Relaxed structures: P63/mmc AuSn(10-11) on I-42m Cu2HgSiTe4(001)

4 cells of AuSn(10-11) on 3 of Cu2HgSiTe4(001), with [1-210] along [110]; the film is strained by −0.1% and −3.5% in the plane and +2.8% along its normal. The learned potential PET-MAD placed the film on the substrate, for up to three pairs of terminations. DFT then relaxed up to 6 Å on each side of the interface, with the rest of the substrate held and the rest of the film rigid, and the same atoms of each slab alone.

The interface (32 Au, 24 Cu, 12 Hg, 12 Si, 32 Sn and 48 Te atoms), relaxed in r2SCAN+rVV10:
160
Lattice="6.1213 6.1213 0 -12.2426 6.1213 0 0 0 48" pbc="T T F"
Te -1.153 1.529 6.917
Te -4.926 4.625 6.917
Te 1.196 4.625 6.917
Cu -9.184 6.167 6.889
Cu -3.062 6.167 6.889
Cu 3.059 6.167 6.889
Te -7.275 7.65 6.917
Te -1.153 7.65 6.917
Te -4.926 10.746 6.917
Hg -3.068 3.045 8.415
Hg -9.19 9.167 8.415
Hg -3.068 9.167 8.415
Si -6.123 6.12 8.58
Si -0.001 6.12 8.58
Si 6.12 6.12 8.58
Te -7.555 4.707 10.133
Te -1.434 4.707 10.133
Te 4.687 4.707 10.133
Te -10.816 7.532 10.141
Te -4.695 7.532 10.141
Te 1.426 7.532 10.141
Cu -6.121 3.061 11.486
Cu 0 3.061 11.486
Cu -9.182 6.121 11.486
Cu -3.061 6.121 11.486
Cu 3.061 6.121 11.486
Cu -6.121 9.182 11.486
Te -1.658 1.659 12.837
Te -4.463 4.463 12.837
Te 1.659 4.463 12.837
Te -7.78 7.78 12.837
Te -1.658 7.78 12.837
Te -4.463 10.584 12.837
Hg 0 0 14.434
Si -3.061 3.061 14.434
Si 3.061 3.061 14.434
Hg -6.121 6.121 14.434
Hg 0 6.121 14.434
Si -3.061 9.182 14.434
Te 1.659 1.659 16.032
Te -7.78 4.463 16.032
Te -1.658 4.463 16.032
Te 4.463 4.463 16.032
Te -4.463 7.78 16.032
Te 1.659 7.78 16.032
Cu -6.121 3.061 17.383
Cu 0 3.061 17.383
Cu -9.182 6.121 17.383
Cu -3.061 6.121 17.383
Cu 3.061 6.121 17.383
Cu -6.121 9.182 17.383
Te -1.402 1.402 18.733
Te -4.719 4.719 18.733
Te 1.402 4.719 18.733
Te -7.523 7.523 18.733
Te -1.402 7.523 18.733
Te -4.719 10.84 18.733
Si 0 0 20.331
Hg -3.061 3.061 20.331
Hg 3.061 3.061 20.331
Si -6.121 6.121 20.331
Si 0 6.121 20.331
Hg -3.061 9.182 20.331
Te 1.402 1.402 21.929
Te -7.523 4.719 21.929
Te -1.402 4.719 21.929
Te 4.719 4.719 21.929
Te -4.719 7.523 21.929
Te 1.402 7.523 21.929
Cu -6.121 3.061 23.279
Cu 0 3.061 23.279
Cu -9.182 6.121 23.279
Cu -3.061 6.121 23.279
Cu 3.061 6.121 23.279
Cu -6.121 9.182 23.279
Te -1.651 1.66 24.614
Te 1.688 4.433 24.632
Te -7.762 7.767 24.615
Te -4.493 10.6 24.576
Te -4.456 4.469 24.663
Te -1.589 7.731 24.69
Si -3.035 3.041 26.247
Hg 5.999 6.021 26.225
Si -3.126 9.135 26.163
Hg -6.172 6.068 26.252
Si -9.152 9.134 26.263
Hg 0.135 5.901 26.418
Cu -0.605 8.434 27.168
Te -7.981 4.505 27.813
Te -10.445 7.542 27.8
Te -4.568 7.803 27.85
Te 1.787 7.737 27.926
Te -1.625 4.361 27.978
Te 4.375 4.495 27.977
Cu -0.047 2.669 29.169
Cu -6.206 9.217 29.427
Au -6.233 3.227 29.615
Au -3.215 6.165 29.601
Au -0.24 0.187 30.019
Au 2.579 3.146 29.971
Sn -1.962 1.942 31.116
Sn -7.964 4.868 31.198
Sn 1.02 4.94 31.184
Au -7.707 7.648 31.24
Sn -1.364 7.449 31.336
Sn -4.879 7.751 31.259
Au -4.709 10.623 31.26
Sn -4.5 4.388 31.396
Au 1.379 7.721 31.421
Au -1.745 4.724 31.55
Sn -7.525 10.364 31.626
Sn -10.45 7.246 31.76
Au -0.017 2.937 32.932
Au 3.078 6.061 32.872
Au -3.038 9.096 32.902
Au -6.138 6.01 33.03
Sn -7.843 7.692 34.323
Sn 1.328 7.676 34.326
Sn -4.773 10.738 34.316
Au -4.481 4.319 34.412
Sn -1.713 4.626 34.382
Au -1.433 7.394 34.372
Au -7.574 10.475 34.489
Au -10.639 7.459 34.591
Sn -1.18 1.035 34.732
Sn -7.294 4.078 34.746
Sn 1.874 4.146 34.686
Sn -4.205 7.147 34.777
Au -2.919 2.768 36.105
Au -9.04 5.829 36.105
Au 0.142 5.829 36.105
Au -5.98 8.889 36.105
Sn -4.619 4.471 37.516
Sn -10.74 7.532 37.516
Sn -1.558 7.532 37.516
Sn -7.679 10.593 37.516
Au -1.305 1.154 37.727
Au -7.426 4.215 37.727
Au 1.756 4.215 37.727
Au -4.365 7.276 37.727
Sn -1.029 3.94 37.902
Sn -7.15 7.001 37.902
Sn 2.032 7.001 37.902
Sn -4.09 10.062 37.902
Au -2.722 5.636 39.319
Au -8.843 8.697 39.319
Au 0.339 8.697 39.319
Au -5.782 11.757 39.319
Sn -1.353 1.21 40.714
Sn -7.474 4.27 40.714
Sn 1.708 4.27 40.714
Sn -4.413 7.331 40.714
Au -0.952 3.873 40.755
Au -7.074 6.933 40.755
Au 2.108 6.933 40.755
Au -4.013 9.994 40.755
Sn -3.822 3.68 41.101
Sn -9.943 6.741 41.101
Sn -0.761 6.741 41.101
Sn -6.883 9.802 41.101

The strained slab of P63/mmc AuSn(10-11) alone (32 Au and 32 Sn atoms), relaxed in r2SCAN+rVV10:
64
Lattice="6.1213 6.1213 0 -12.2426 6.1213 0 0 0 25.6" pbc="T T F"
Au -0.237 0.247 7.288
Au -6.359 3.308 7.289
Au 2.824 3.308 7.288
Au -3.299 6.368 7.288
Sn -1.996 1.927 8.236
Sn -8.117 4.988 8.236
Sn 1.065 4.988 8.236
Sn -5.056 8.049 8.236
Au -1.629 4.64 8.668
Au -7.75 7.701 8.668
Au 1.432 7.701 8.668
Au -4.689 10.762 8.668
Sn -4.356 4.337 8.825
Sn -10.477 7.399 8.825
Sn -1.295 7.398 8.825
Sn -7.416 10.459 8.825
Au 0.022 2.977 10.121
Au -6.099 6.038 10.121
Au 3.083 6.038 10.121
Au -3.038 9.098 10.121
Sn -1.724 4.641 11.569
Sn -7.845 7.702 11.569
Sn 1.337 7.701 11.569
Sn -4.785 10.762 11.569
Au -4.522 4.391 11.775
Au -10.643 7.452 11.775
Au -1.461 7.452 11.775
Au -7.583 10.512 11.775
Sn -1.187 1.09 11.87
Sn -7.308 4.151 11.87
Sn 1.874 4.151 11.87
Sn -4.247 7.211 11.87
Au -2.888 2.766 13.327
Au -9.009 5.827 13.327
Au 0.173 5.827 13.327
Au -5.948 8.887 13.327
Sn -4.587 4.47 14.739
Sn -10.708 7.53 14.739
Sn -1.526 7.531 14.739
Sn -7.648 10.591 14.739
Au -1.273 1.153 14.949
Au -7.394 4.213 14.949
Au 1.787 4.213 14.949
Au -4.334 7.274 14.949
Sn -0.997 3.939 15.124
Sn -7.119 6.999 15.124
Sn 2.063 6.999 15.124
Sn -4.058 10.06 15.124
Au -2.69 5.634 16.541
Au -8.811 8.695 16.541
Au 0.371 8.695 16.541
Au -5.751 11.755 16.541
Sn -1.321 1.208 17.936
Sn -7.442 4.269 17.936
Sn 1.739 4.269 17.936
Sn -4.382 7.329 17.936
Au -0.921 3.871 17.977
Au -7.042 6.932 17.977
Au 2.14 6.932 17.977
Au -3.981 9.992 17.977
Sn -3.79 3.679 18.323
Sn -9.912 6.739 18.323
Sn -0.73 6.739 18.323
Sn -6.851 9.8 18.323

The interface (32 Au, 24 Cu, 12 Hg, 12 Si, 32 Sn and 48 Te atoms), relaxed in r2SCAN+rVV10:
160
Lattice="6.1213 6.1213 0 -12.2426 6.1213 0 0 0 48" pbc="T T F"
Te -1.153 1.529 6.626
Te -4.926 4.625 6.627
Te 1.196 4.625 6.627
Cu -9.184 6.167 6.598
Cu -3.062 6.167 6.598
Cu 3.059 6.167 6.598
Te -7.275 7.65 6.626
Te -1.153 7.65 6.626
Te -4.926 10.746 6.627
Hg -3.068 3.045 8.124
Hg -9.19 9.167 8.124
Hg -3.068 9.167 8.124
Si -6.123 6.12 8.29
Si -0.001 6.12 8.29
Si 6.12 6.12 8.29
Te -7.555 4.707 9.842
Te -1.434 4.707 9.842
Te 4.687 4.707 9.842
Te -10.816 7.532 9.85
Te -4.695 7.532 9.85
Te 1.426 7.532 9.85
Cu -6.121 3.061 11.195
Cu 0 3.061 11.195
Cu -9.182 6.121 11.195
Cu -3.061 6.121 11.195
Cu 3.061 6.121 11.195
Cu -6.121 9.182 11.195
Te -1.658 1.659 12.546
Te -4.463 4.463 12.546
Te 1.659 4.463 12.546
Te -7.78 7.78 12.546
Te -1.658 7.78 12.546
Te -4.463 10.584 12.546
Hg 0 0 14.144
Si -3.061 3.061 14.144
Si 3.061 3.061 14.144
Hg -6.121 6.121 14.144
Hg 0 6.121 14.144
Si -3.061 9.182 14.144
Te 1.659 1.659 15.741
Te -7.78 4.463 15.741
Te -1.658 4.463 15.741
Te 4.463 4.463 15.741
Te -4.463 7.78 15.741
Te 1.659 7.78 15.741
Cu -6.121 3.061 17.092
Cu 0 3.061 17.092
Cu -9.182 6.121 17.092
Cu -3.061 6.121 17.092
Cu 3.061 6.121 17.092
Cu -6.121 9.182 17.092
Te -1.402 1.402 18.442
Te -4.719 4.719 18.442
Te 1.402 4.719 18.442
Te -7.523 7.523 18.442
Te -1.402 7.523 18.442
Te -4.719 10.84 18.442
Si 0 0 20.04
Hg -3.061 3.061 20.04
Hg 3.061 3.061 20.04
Si -6.121 6.121 20.04
Si 0 6.121 20.04
Hg -3.061 9.182 20.04
Te 1.402 1.402 21.638
Te -7.523 4.719 21.638
Te -1.402 4.719 21.638
Te 4.719 4.719 21.638
Te -4.719 7.523 21.638
Te 1.402 7.523 21.638
Cu -6.121 3.061 22.988
Cu 0 3.061 22.988
Cu -9.182 6.121 22.988
Cu -3.061 6.121 22.988
Cu 3.061 6.121 22.988
Cu -6.121 9.182 22.988
Te -1.635 1.64 24.334
Te -4.474 4.468 24.295
Te -1.628 7.751 24.305
Te -4.467 10.602 24.345
Te 1.668 4.454 24.36
Te -7.784 7.775 24.378
Si -3.065 3.064 25.89
Hg -6.144 6.058 25.935
Si -3.025 9.162 25.881
Si 3.056 3.059 26
Hg 0.034 6.118 25.989
Hg -6.166 12.185 25.988
Te -1.861 4.64 27.476
Te -4.416 7.735 27.468
Te 1.735 7.761 27.523
Te 1.613 1.641 27.608
Te -7.783 4.419 27.554
Te 4.378 4.515 27.63
Cu -0.093 3.225 28.626
Cu -6.098 9.141 28.805
Cu -6.036 3.079 29.035
Sn -1.624 1.679 30.245
Sn 1.392 4.828 30.219
Sn -4.202 4.345 30.645
Sn -7.634 4.741 30.636
Sn -1.138 7.236 30.622
Sn -4.608 7.623 30.57
Au -1.465 4.533 30.697
Sn -10.118 7.18 30.701
Au -7.448 7.58 30.694
Au 1.583 7.707 30.693
Au -4.468 10.636 30.667
Sn -7.132 10.264 30.929
Au 3.346 5.88 31.948
Au 0.4 2.786 31.959
Au -2.765 8.92 32.196
Au -5.844 5.917 32.467
Sn -1.346 4.416 33.496
Sn 1.681 7.503 33.508
Au -4.123 4.137 33.594
Au -1.081 7.204 33.592
Sn -7.598 7.627 33.614
Sn -4.476 10.607 33.585
Sn -0.9 0.957 33.812
Sn 2.16 4.002 33.848
Au -10.362 7.292 33.754
Au -7.285 10.407 33.785
Sn -6.939 3.853 34.07
Sn -3.826 6.966 34.102
Au -2.6 2.61 35.339
Au -8.721 5.671 35.339
Au 0.461 5.671 35.339
Au -5.66 8.732 35.339
Sn -4.317 4.329 36.696
Sn -10.438 7.39 36.696
Sn -1.256 7.39 36.696
Sn -7.378 10.45 36.696
Au -0.991 1.006 36.939
Au -7.113 4.066 36.939
Au 2.069 4.066 36.939
Au -4.052 7.127 36.939
Sn -0.723 3.798 37.144
Sn -6.845 6.859 37.144
Sn 2.337 6.859 37.144
Sn -3.784 9.919 37.144
Au -2.431 5.499 38.534
Au -8.552 8.559 38.534
Au 0.63 8.559 38.534
Au -5.491 11.62 38.534
Sn -1.108 1.117 39.834
Sn -7.229 4.177 39.834
Sn 1.953 4.177 39.834
Sn -4.169 7.238 39.834
Au -0.815 3.885 40.11
Au -6.936 6.946 40.11
Au 2.246 6.946 40.11
Au -3.875 10.006 40.11
Sn -3.504 3.516 40.451
Sn -9.626 6.577 40.451
Sn -0.444 6.577 40.451
Sn -6.565 9.637 40.451
Au 0.895 2.168 41.401
Au -5.226 5.229 41.401
Au 3.955 5.229 41.401
Au -2.166 8.289 41.401

The strained slab of P63/mmc AuSn(10-11) alone (32 Au and 32 Sn atoms), relaxed in r2SCAN+rVV10:
64
Lattice="6.1213 6.1213 0 -12.2426 6.1213 0 0 0 25.6" pbc="T T F"
Sn -1.721 1.731 7.262
Sn -7.844 4.791 7.263
Sn 1.338 4.792 7.262
Sn -4.782 7.851 7.262
Sn -4.192 4.138 7.721
Au -1.548 4.559 7.694
Sn -10.317 7.197 7.718
Sn -1.133 7.199 7.717
Au -7.672 7.618 7.694
Au 1.511 7.62 7.695
Sn -7.255 10.258 7.72
Au -4.61 10.678 7.695
Au 0.277 2.828 8.992
Au -5.845 5.888 8.991
Au 3.338 5.888 8.99
Au -2.784 8.948 8.992
Sn -1.411 4.469 10.514
Sn -7.531 7.529 10.514
Sn 1.651 7.529 10.514
Sn -4.471 10.59 10.514
Au -10.348 7.265 10.65
Au -1.165 7.264 10.648
Au -7.288 10.325 10.65
Au -4.227 4.204 10.651
Sn -0.901 0.908 10.79
Sn -7.022 3.968 10.79
Sn 2.16 3.969 10.79
Sn -3.961 7.029 10.791
Au -2.585 2.612 12.271
Au -8.706 5.673 12.271
Au 0.476 5.673 12.271
Au -5.646 8.734 12.271
Sn -4.302 4.331 13.629
Sn -10.424 7.392 13.629
Sn -1.242 7.392 13.629
Sn -7.363 10.452 13.629
Au -0.977 1.008 13.872
Au -7.098 4.068 13.872
Au 2.084 4.068 13.872
Au -4.037 7.129 13.872
Sn -0.709 3.8 14.076
Sn -6.83 6.861 14.076
Sn 2.352 6.861 14.076
Sn -3.769 9.921 14.076
Au -2.416 5.501 15.467
Au -8.537 8.561 15.467
Au 0.644 8.561 15.467
Au -5.477 11.622 15.467
Sn -1.093 1.119 16.766
Sn -7.215 4.179 16.766
Sn 1.967 4.179 16.766
Sn -4.154 7.24 16.766
Au -0.8 3.887 17.043
Au -6.921 6.948 17.043
Au 2.261 6.948 17.043
Au -3.861 10.008 17.043
Sn -3.49 3.518 17.384
Sn -9.611 6.579 17.384
Sn -0.429 6.579 17.384
Sn -6.55 9.64 17.384
Au 0.909 2.17 18.334
Au -5.212 5.231 18.334
Au 3.97 5.231 18.334
Au -2.151 8.291 18.334
